Relaxed structures: Pm-3m KNiF3(100) on I-4 Cu2ZnSnS4(100)

2 cells of KNiF3(100) on 1 of Cu2ZnSnS4(100), with [011] along [010]; the film is strained by −4.0% and −4.2% in the plane and +2.9% along its normal. The learned potential PET-MAD placed the film on the substrate, for up to three pairs of terminations. DFT then relaxed up to 6 Å on each side of the interface, with the rest of the substrate held and the rest of the film rigid, and the same atoms of each slab alone.

The interface (18 Cu, 60 F, 20 K, 20 Ni, 36 S, 9 Sn and 9 Zn atoms), relaxed in r2SCAN+rVV10:
172
Lattice="5.3958 0 0 0 10.7689 0 0 0 60.48" pbc="T T F"
S 1.429 9.623 7.317
S 3.938 6.584 7.382
Sn 2.661 8.156 8.631
Cu 0.255 10.191 9.024
Zn 5.148 5.97 9.081
Cu 2.686 2.675 9.849
S 1.24 1.166 10.175
S 4.138 4.163 10.227
S 1.423 6.748 10.325
S 4.058 9.38 10.306
Cu 2.729 5.372 11.602
Cu 0.019 8.05 11.586
Zn 2.709 10.719 11.6
Sn 0.029 2.676 11.69
S 4.102 6.687 12.902
S 1.262 9.462 12.94
S 1.463 4.11 13.036
S 3.975 1.28 13.064
Cu 0 0 14.328
Cu 2.698 2.692 14.328
Zn 0 5.385 14.328
Sn 2.698 8.077 14.328
S 1.393 1.3 15.599
S 3.968 4.085 15.633
S 4.125 9.469 15.721
S 1.305 6.684 15.756
Zn 2.698 0 17.026
Sn 0 2.692 17.026
Cu 2.698 5.385 17.026
Cu 0 8.077 17.026
S 4.091 6.684 18.296
S 1.27 9.469 18.331
S 1.428 4.085 18.419
S 4.003 1.3 18.453
Cu 0 0 19.724
Cu 2.698 2.692 19.724
Zn 0 5.385 19.724
Sn 2.698 8.077 19.724
S 1.393 1.3 20.994
S 3.968 4.085 21.029
S 4.125 9.469 21.117
S 1.305 6.684 21.151
Zn 2.698 0 22.422
Sn 0 2.692 22.422
Cu 2.698 5.385 22.422
Cu 0 8.077 22.422
S 4.091 6.684 23.692
S 1.27 9.469 23.727
S 4.003 1.3 23.849
S 1.428 4.085 23.815
Cu 0 0 25.12
Cu 2.698 2.692 25.12
Zn 0 5.385 25.12
Sn 2.698 8.077 25.12
S 1.436 1.269 26.383
S 3.92 4.12 26.411
S 4.149 9.455 26.514
S 1.285 6.69 26.553
Sn 5.355 2.663 27.731
Cu 2.643 5.357 27.845
Zn 2.709 10.718 27.845
Cu 5.373 8.051 27.882
S 3.955 6.743 29.119
S 1.36 9.377 29.14
S 1.244 4.145 29.225
S 4.15 1.178 29.292
Cu 2.709 2.685 29.644
Zn 0.244 5.949 30.327
Cu 5.163 10.222 30.372
Sn 2.748 8.162 30.816
S 1.398 6.634 32.047
S 4.037 9.611 32.112
F 2.548 2.625 34.772
K 5.247 2.618 34.843
F 5.241 5.298 34.775
F 2.552 8.004 34.799
K 5.251 8.01 34.809
K 2.544 10.693 34.84
F 5.261 10.723 34.794
K 2.554 5.318 34.858
F 1.207 1.272 36.838
F 3.906 1.285 36.831
Ni 2.55 2.622 36.795
F 1.193 3.96 36.827
F 3.893 3.973 36.831
Ni 5.247 5.315 36.794
F 1.209 6.651 36.834
F 3.907 6.667 36.836
Ni 2.55 8.007 36.801
F 1.192 9.345 36.838
F 3.891 9.363 36.834
Ni 5.248 10.7 36.802
F 2.55 2.623 38.855
K 5.248 2.622 38.856
K 2.55 5.314 38.856
F 5.248 5.313 38.855
F 2.55 8.006 38.859
K 5.247 8.006 38.853
K 2.549 10.699 38.855
F 5.246 10.699 38.858
F 1.201 1.276 40.894
F 3.898 1.276 40.894
Ni 2.55 2.622 40.894
F 1.201 3.968 40.894
F 3.898 3.968 40.894
Ni 5.247 5.314 40.894
F 1.201 6.66 40.894
F 3.898 6.66 40.894
Ni 2.55 8.006 40.894
F 1.201 9.352 40.894
F 3.898 9.352 40.894
Ni 5.247 10.699 40.894
F 2.55 2.622 42.939
K 5.247 2.622 42.939
K 2.55 5.314 42.939
F 5.247 5.314 42.939
F 2.55 8.006 42.939
K 5.247 8.006 42.939
K 2.55 10.699 42.939
F 5.247 10.699 42.939
F 1.201 1.276 44.983
F 3.898 1.276 44.983
Ni 2.55 2.622 44.983
F 1.201 3.968 44.983
F 3.898 3.968 44.983
Ni 5.247 5.314 44.983
F 1.201 6.66 44.983
F 3.898 6.66 44.983
Ni 2.55 8.006 44.983
F 1.201 9.352 44.983
F 3.898 9.352 44.983
Ni 5.247 10.699 44.983
F 2.55 2.622 47.028
K 5.247 2.622 47.028
K 2.55 5.314 47.028
F 5.247 5.314 47.028
F 2.55 8.006 47.028
K 5.247 8.006 47.028
K 2.55 10.699 47.028
F 5.247 10.699 47.028
Ni 2.551 2.622 49.05
Ni 5.247 5.315 49.05
Ni 2.551 8.006 49.05
Ni 5.247 10.699 49.05
F 1.198 1.278 49.062
F 3.896 1.274 49.062
F 1.202 3.968 49.062
F 3.901 3.967 49.06
F 1.198 6.662 49.062
F 3.896 6.658 49.062
F 1.202 9.352 49.062
F 3.901 9.351 49.06
F 2.549 2.624 51.073
K 5.248 2.626 51.123
K 2.552 5.317 51.126
F 5.246 5.315 51.073
F 2.549 8.008 51.073
K 5.248 8.01 51.123
K 2.552 10.701 51.126
F 5.246 10.699 51.073
Ni 2.551 2.624 53.045
Ni 5.248 5.316 53.044
Ni 2.551 8.008 53.045
Ni 5.248 10.7 53.044
F 1.199 1.279 53.171
F 3.896 1.275 53.174
F 1.2 3.969 53.173
F 3.899 3.971 53.172
F 1.199 6.663 53.171
F 3.896 6.659 53.174
F 1.2 9.353 53.173
F 3.899 9.355 53.172

The strained slab of Pm-3m KNiF3(100) alone (60 F, 20 K and 20 Ni atoms), relaxed in r2SCAN+rVV10:
100
Lattice="5.3958 0 0 0 10.7689 0 0 0 32" pbc="T T F"
F 2.552 2.622 6.794
F 5.248 5.316 6.794
F 2.55 8.006 6.795
F 5.25 10.7 6.794
K 5.25 2.622 6.878
K 2.551 5.316 6.879
K 5.25 8.007 6.879
K 2.552 10.699 6.878
F 1.196 1.282 8.844
F 3.894 1.27 8.843
Ni 2.551 2.622 8.821
F 1.207 3.973 8.841
F 3.905 3.963 8.843
Ni 5.249 5.314 8.822
F 1.197 6.666 8.845
F 3.895 6.655 8.844
Ni 2.551 8.006 8.821
F 3.906 9.347 8.84
F 1.208 9.358 8.843
Ni 5.249 10.698 8.821
F 2.55 2.622 10.87
K 5.248 2.621 10.881
K 2.551 5.314 10.881
F 5.249 5.314 10.87
F 2.551 8.007 10.87
K 5.249 8.006 10.881
K 2.55 10.699 10.88
F 5.248 10.698 10.87
F 1.202 1.275 12.903
F 3.899 1.275 12.903
Ni 2.55 2.621 12.903
F 1.202 3.967 12.903
F 3.899 3.967 12.903
Ni 5.248 5.314 12.903
F 1.202 6.66 12.903
F 3.899 6.66 12.903
Ni 2.55 8.006 12.903
F 1.202 9.352 12.903
F 3.899 9.352 12.903
Ni 5.248 10.698 12.903
F 2.55 2.621 14.948
K 5.248 2.621 14.948
K 2.55 5.314 14.948
F 5.248 5.314 14.948
F 2.55 8.006 14.948
K 5.248 8.006 14.948
K 2.55 10.698 14.948
F 5.248 10.698 14.948
F 1.202 1.275 16.994
F 3.899 1.275 16.994
Ni 2.55 2.621 16.994
F 1.202 3.967 16.994
F 3.899 3.967 16.994
Ni 5.248 5.314 16.994
F 1.202 6.66 16.994
F 3.899 6.66 16.994
Ni 2.55 8.006 16.994
F 1.202 9.352 16.994
F 3.899 9.352 16.994
Ni 5.248 10.698 16.994
F 2.55 2.621 19.038
K 5.248 2.621 19.038
K 2.55 5.314 19.038
F 5.248 5.314 19.038
F 2.55 8.006 19.038
K 5.248 8.006 19.038
K 2.55 10.698 19.038
F 5.248 10.698 19.038
F 1.199 1.277 21.072
F 3.897 1.273 21.072
Ni 2.552 2.621 21.06
F 1.203 3.967 21.073
F 3.902 3.966 21.07
Ni 5.248 5.314 21.06
F 1.199 6.662 21.072
F 3.897 6.658 21.072
Ni 2.552 8.006 21.06
F 1.203 9.352 21.073
F 3.902 9.351 21.07
Ni 5.248 10.699 21.06
F 2.55 2.623 23.083
K 5.249 2.625 23.133
K 2.553 5.316 23.136
F 5.247 5.314 23.082
F 2.55 8.008 23.083
K 5.249 8.01 23.133
K 2.553 10.7 23.136
F 5.247 10.699 23.082
Ni 2.552 2.623 25.055
Ni 5.249 5.316 25.054
Ni 2.552 8.008 25.055
Ni 5.249 10.7 25.054
F 1.2 1.278 25.181
F 3.897 1.274 25.184
F 1.201 3.968 25.183
F 3.9 3.97 25.182
F 1.2 6.663 25.181
F 3.897 6.659 25.184
F 1.201 9.353 25.183
F 3.9 9.354 25.182

The interface (18 Cu, 60 F, 20 K, 20 Ni, 36 S, 9 Sn and 9 Zn atoms), relaxed in r2SCAN+rVV10:
172
Lattice="5.3958 0 0 0 10.7689 0 0 0 60.48" pbc="T T F"
S 3.938 6.584 7.43
S 1.429 9.623 7.365
Sn 2.661 8.156 8.679
Zn 5.148 5.97 9.129
Cu 0.255 10.191 9.072
Cu 2.686 2.675 9.897
S 1.24 1.166 10.223
S 4.138 4.163 10.275
S 1.423 6.748 10.373
S 4.058 9.38 10.354
Cu 0.019 8.05 11.634
Zn 2.709 10.719 11.648
Sn 0.029 2.676 11.738
Cu 2.729 5.372 11.65
S 4.102 6.687 12.95
S 1.262 9.462 12.988
S 3.975 1.28 13.113
S 1.463 4.11 13.084
Cu 0 0 14.376
Cu 2.698 2.692 14.376
Zn 0 5.385 14.376
Sn 2.698 8.077 14.376
S 1.393 1.3 15.647
S 3.968 4.085 15.681
S 1.305 6.684 15.804
S 4.125 9.469 15.769
Zn 2.698 0 17.074
Sn 0 2.692 17.074
Cu 2.698 5.385 17.074
Cu 0 8.077 17.074
S 4.091 6.684 18.344
S 1.27 9.469 18.379
S 4.003 1.3 18.502
S 1.428 4.085 18.467
Cu 0 0 19.772
Cu 2.698 2.692 19.772
Zn 0 5.385 19.772
Sn 2.698 8.077 19.772
S 1.393 1.3 21.042
S 3.968 4.085 21.077
S 1.305 6.684 21.199
S 4.125 9.469 21.165
Zn 2.698 0 22.47
Sn 0 2.692 22.47
Cu 2.698 5.385 22.47
Cu 0 8.077 22.47
S 4.091 6.684 23.74
S 1.27 9.469 23.775
S 4.003 1.3 23.897
S 1.428 4.085 23.863
Cu 0 0 25.168
Cu 2.698 2.692 25.168
Zn 0 5.385 25.168
Sn 2.698 8.077 25.168
S 1.433 1.267 26.461
S 3.931 4.114 26.479
S 1.292 6.69 26.611
S 4.139 9.453 26.579
Sn 5.353 2.656 27.813
Cu 2.666 5.378 27.923
Zn 2.699 10.701 27.948
Cu 5.367 8.043 27.951
S 3.97 6.752 29.238
S 1.257 4.14 29.278
S 1.352 9.343 29.251
S 4.168 1.163 29.372
Cu 2.715 2.669 29.738
Zn 0.222 5.904 30.469
Cu 5.19 10.174 30.537
Sn 2.735 8.145 30.973
S 1.528 6.451 32.143
S 3.876 9.776 32.209
F 2.657 2.611 34.628
F 5.357 2.616 34.624
F 5.339 5.289 34.678
Ni 1.3 6.648 34.711
F 2.656 7.995 34.706
F 5.351 7.997 34.732
Ni 4.007 9.352 34.696
Ni 1.308 1.281 34.829
Ni 4.003 3.944 34.82
F 2.655 5.285 34.796
F 2.646 10.703 34.84
F 5.363 10.71 34.756
K 3.999 6.663 36.726
K 1.304 9.325 36.735
K 4.003 1.24 36.762
F 1.294 1.312 36.809
F 4.017 3.921 36.8
K 1.307 3.976 36.752
F 1.29 6.643 36.758
F 4.011 9.328 36.763
Ni 1.304 1.262 38.841
F 2.628 2.633 38.837
F 5.325 2.582 38.849
Ni 4.003 3.952 38.84
F 2.678 5.324 38.811
F 5.377 5.272 38.822
Ni 1.303 6.646 38.814
F 2.627 8.014 38.819
F 5.324 7.963 38.828
Ni 4.002 9.334 38.811
F 2.678 10.708 38.816
F 5.376 10.658 38.822
F 1.304 1.26 40.864
K 4.001 1.26 40.864
K 1.304 3.952 40.864
F 4.001 3.952 40.864
F 1.304 6.644 40.864
K 4.002 6.644 40.864
K 1.304 9.336 40.864
F 4.002 9.336 40.864
Ni 1.304 1.26 42.909
F 2.652 2.606 42.909
F 5.35 2.606 42.909
Ni 4.001 3.952 42.909
F 2.652 5.298 42.909
F 5.35 5.298 42.909
Ni 1.304 6.644 42.909
F 2.652 7.99 42.909
F 5.35 7.99 42.909
Ni 4.002 9.336 42.909
F 2.652 10.682 42.909
F 5.35 10.682 42.909
F 1.304 1.26 44.954
K 4.001 1.26 44.954
K 1.304 3.952 44.954
F 4.001 3.952 44.954
F 1.304 6.644 44.954
K 4.002 6.644 44.954
K 1.304 9.336 44.954
F 4.002 9.336 44.954
Ni 1.304 1.26 46.999
F 2.652 2.606 46.999
F 5.35 2.606 46.999
Ni 4.001 3.952 46.999
F 2.652 5.298 46.999
F 5.35 5.298 46.999
Ni 1.304 6.644 46.999
F 2.652 7.99 46.999
F 5.35 7.99 46.999
Ni 4.002 9.336 46.999
F 2.652 10.682 46.999
F 5.35 10.682 46.999
F 1.302 1.26 49.025
K 4 1.26 49.023
K 1.302 3.953 49.024
F 4 3.953 49.026
F 1.302 6.645 49.025
K 4 6.645 49.023
K 1.302 9.337 49.024
F 4 9.338 49.026
Ni 1.304 1.261 51.062
F 2.648 2.61 51.05
F 5.345 2.601 51.052
Ni 4.001 3.953 51.062
F 2.656 5.302 51.053
F 5.353 5.294 51.051
Ni 1.304 6.645 51.062
F 2.648 7.995 51.05
F 5.345 7.986 51.052
Ni 4.001 9.337 51.062
F 2.656 10.686 51.053
F 5.353 10.679 51.051
K 4.002 1.262 53.044
K 1.307 3.957 53.046
K 4.002 6.646 53.044
K 1.307 9.341 53.046
F 1.302 1.262 53.086
F 4 3.953 53.086
F 1.302 6.646 53.086
F 4 9.338 53.086

The strained slab of Pm-3m KNiF3(100) alone (60 F, 20 K and 20 Ni atoms), relaxed in r2SCAN+rVV10:
100
Lattice="5.3958 0 0 0 10.7689 0 0 0 32" pbc="T T F"
F 2.655 2.602 6.819
F 5.352 2.602 6.824
F 2.654 5.294 6.819
F 5.351 5.295 6.822
F 2.655 7.986 6.823
F 5.352 7.987 6.823
F 2.654 10.678 6.818
F 5.352 10.679 6.824
Ni 1.306 1.256 6.917
Ni 4.003 3.948 6.916
Ni 1.305 6.64 6.917
Ni 4.003 9.333 6.917
K 1.305 3.948 8.849
F 1.308 1.255 8.911
K 4.005 1.256 8.85
F 4.002 3.948 8.91
F 1.305 6.639 8.911
K 4.003 6.64 8.851
K 1.305 9.332 8.85
F 4.002 9.333 8.911
Ni 1.306 1.254 10.938
F 2.66 2.595 10.931
F 5.358 2.606 10.929
Ni 4.003 3.947 10.938
F 2.648 5.286 10.931
F 5.346 5.299 10.931
Ni 1.306 6.639 10.938
F 2.66 7.979 10.931
F 5.359 7.991 10.929
Ni 4.003 9.331 10.938
F 2.648 10.671 10.932
F 5.346 10.684 10.93
F 1.305 1.254 12.964
K 4.003 1.254 12.964
K 1.305 3.946 12.964
F 4.003 3.946 12.964
F 1.305 6.639 12.964
K 4.003 6.639 12.964
K 1.305 9.331 12.964
F 4.003 9.331 12.964
Ni 1.305 1.254 15.009
F 2.654 2.6 15.009
F 5.352 2.6 15.009
Ni 4.003 3.946 15.009
F 2.654 5.293 15.009
F 5.352 5.293 15.009
Ni 1.305 6.639 15.009
F 2.654 7.985 15.009
F 5.352 7.985 15.009
Ni 4.003 9.331 15.009
F 2.654 10.677 15.009
F 5.352 10.677 15.009
F 1.305 1.254 17.055
K 4.003 1.254 17.055
K 1.305 3.946 17.055
F 4.003 3.946 17.055
F 1.305 6.639 17.055
K 4.003 6.639 17.055
K 1.305 9.331 17.055
F 4.003 9.331 17.055
Ni 1.305 1.254 19.099
F 2.654 2.6 19.099
F 5.352 2.6 19.099
Ni 4.003 3.946 19.099
F 2.654 5.293 19.099
F 5.352 5.293 19.099
Ni 1.305 6.639 19.099
F 2.654 7.985 19.099
F 5.352 7.985 19.099
Ni 4.003 9.331 19.099
F 2.654 10.677 19.099
F 5.352 10.677 19.099
F 1.304 1.255 21.126
K 4.002 1.255 21.123
K 1.304 3.947 21.125
F 4.002 3.948 21.126
F 1.304 6.639 21.126
K 4.002 6.639 21.123
K 1.304 9.332 21.125
F 4.002 9.332 21.126
Ni 1.305 1.255 23.162
F 2.649 2.605 23.151
F 5.347 2.596 23.152
Ni 4.003 3.947 23.163
F 2.657 5.297 23.154
F 5.355 5.289 23.152
Ni 1.305 6.64 23.162
F 2.649 7.989 23.151
F 5.347 7.98 23.152
Ni 4.003 9.332 23.163
F 2.657 10.681 23.154
F 5.355 10.674 23.152
K 4.003 1.256 25.144
K 1.309 3.951 25.146
K 4.003 6.641 25.144
K 1.309 9.336 25.146
F 1.304 1.256 25.186
F 4.002 3.948 25.186
F 1.304 6.641 25.186
F 4.002 9.332 25.186

The interface (18 Cu, 60 F, 20 K, 20 Ni, 36 S, 9 Sn and 9 Zn atoms), relaxed in r2SCAN+rVV10:
172
Lattice="5.3958 0 0 0 10.7689 0 0 0 60.48" pbc="T T F"
S 1.843 4.797 7.69
S 3.369 6.274 7.794
Sn 2.123 8.341 8.905
Zn 5.387 5.524 9.08
Cu 2.264 3.329 9.28
Cu 0.347 10.395 9.67
S 1.499 1.409 10.213
S 4.068 4.079 10.366
S 4.008 9.297 10.378
S 1.252 6.74 10.588
Cu 2.706 5.37 11.683
Zn 2.773 10.751 11.676
Sn 0.036 2.68 11.768
Cu 5.345 8.118 11.831
S 4.066 6.667 13.035
S 1.294 9.521 13.045
S 1.458 4.083 13.144
S 4.011 1.289 13.161
Cu 0 0 14.441
Cu 2.698 2.692 14.441
Zn 0 5.385 14.441
Sn 2.698 8.077 14.441
S 1.393 1.3 15.711
S 3.968 4.085 15.746
S 4.125 9.469 15.833
S 1.305 6.684 15.868
Zn 2.698 0 17.138
Sn 0 2.692 17.138
Cu 2.698 5.385 17.138
Cu 0 8.077 17.138
S 4.091 6.684 18.409
S 1.27 9.469 18.444
S 1.428 4.085 18.531
S 4.003 1.3 18.566
Cu 0 0 19.836
Cu 2.698 2.692 19.836
Zn 0 5.385 19.836
Sn 2.698 8.077 19.836
S 1.393 1.3 21.107
S 3.968 4.085 21.141
S 4.125 9.469 21.229
S 1.305 6.684 21.264
Zn 2.698 0 22.534
Sn 0 2.692 22.534
Cu 2.698 5.385 22.534
Cu 0 8.077 22.534
S 4.091 6.684 23.805
S 1.27 9.469 23.839
S 1.428 4.085 23.927
S 4.003 1.3 23.962
Cu 0 0 25.232
Cu 2.698 2.692 25.232
Zn 0 5.385 25.232
Sn 2.698 8.077 25.232
S 1.4 1.272 26.527
S 3.921 4.117 26.56
S 1.313 6.692 26.671
S 4.125 9.482 26.655
Sn 5.359 2.685 27.887
Cu 2.709 5.469 28.044
Cu 0.033 8.11 27.978
Zn 2.613 10.674 28.009
S 1.321 4.091 29.301
S 4.134 6.775 29.281
S 3.889 1.397 29.436
S 1.464 9.24 29.408
Cu 5.358 10.669 29.867
Cu 3.023 3.195 30.434
Zn 5.369 5.434 30.686
Sn 3.245 8.29 31.125
S 3.498 4.613 32.015
S 1.913 6.107 32.005
F 0.001 8.015 34.038
F 5.36 2.643 34.149
F 2.715 8.053 34.332
F 0.031 10.711 34.274
Ni 1.328 1.325 34.438
F 2.651 2.675 34.417
Ni 4.013 4.026 34.388
Ni 1.376 6.662 34.357
Ni 4.081 9.376 34.404
F 2.719 10.748 34.375
F 0.006 5.337 34.488
F 2.708 5.364 34.793
F 1.302 1.316 36.428
K 4.033 1.303 36.372
F 4.12 3.898 36.44
F 1.277 6.82 36.418
K 1.377 9.402 36.369
F 4.103 9.364 36.402
K 1.34 4 36.453
K 4.061 6.7 36.454
F 2.695 5.347 38.43
F 2.696 10.727 38.427
Ni 1.349 1.309 38.48
F 2.707 2.645 38.477
F 0.009 2.655 38.524
Ni 4.053 3.997 38.467
F 5.393 5.359 38.477
Ni 1.349 6.707 38.46
F 2.708 8.044 38.47
F 0.012 8.059 38.519
Ni 4.054 9.39 38.473
F 5.393 10.74 38.466
F 1.353 1.313 40.509
K 4.051 1.313 40.509
K 1.353 4.005 40.509
F 4.051 4.005 40.509
F 1.353 6.697 40.509
K 4.051 6.697 40.509
K 1.353 9.389 40.509
F 4.051 9.389 40.509
Ni 1.353 1.313 42.554
F 0.004 2.659 42.554
F 2.702 2.659 42.554
Ni 4.051 4.005 42.554
F 0.004 5.351 42.554
F 2.702 5.351 42.554
Ni 1.353 6.697 42.554
F 0.004 8.043 42.554
F 2.702 8.043 42.554
Ni 4.051 9.389 42.554
F 0.004 10.735 42.554
F 2.702 10.735 42.554
F 1.353 1.313 44.599
K 4.051 1.313 44.599
K 1.353 4.005 44.599
F 4.051 4.005 44.599
F 1.353 6.697 44.599
K 4.051 6.697 44.599
K 1.353 9.389 44.599
F 4.051 9.389 44.599
Ni 1.353 1.313 46.644
F 0.004 2.659 46.644
F 2.702 2.659 46.644
Ni 4.051 4.005 46.644
F 0.004 5.351 46.644
F 2.702 5.351 46.644
Ni 1.353 6.697 46.644
F 0.004 8.043 46.644
F 2.702 8.043 46.644
Ni 4.051 9.389 46.644
F 0.004 10.735 46.644
F 2.702 10.735 46.644
F 1.351 1.313 48.671
K 4.05 1.313 48.668
K 1.351 4.006 48.67
F 4.05 4.006 48.671
F 1.351 6.698 48.671
K 4.05 6.698 48.668
K 1.351 9.39 48.67
F 4.05 9.39 48.671
Ni 1.353 1.314 50.707
F 2.697 2.663 50.696
F 5.395 2.654 50.697
Ni 4.051 4.006 50.707
F 0.007 5.347 50.696
F 2.705 5.355 50.698
Ni 1.353 6.698 50.707
F 2.697 8.047 50.696
F 5.395 8.039 50.697
Ni 4.051 9.39 50.707
F 0.007 10.732 50.696
F 2.705 10.739 50.698
F 1.351 1.315 52.731
K 4.051 1.315 52.689
K 1.356 4.01 52.691
F 4.049 4.006 52.731
F 1.351 6.699 52.731
K 4.051 6.699 52.689
K 1.356 9.394 52.691
F 4.049 9.391 52.731
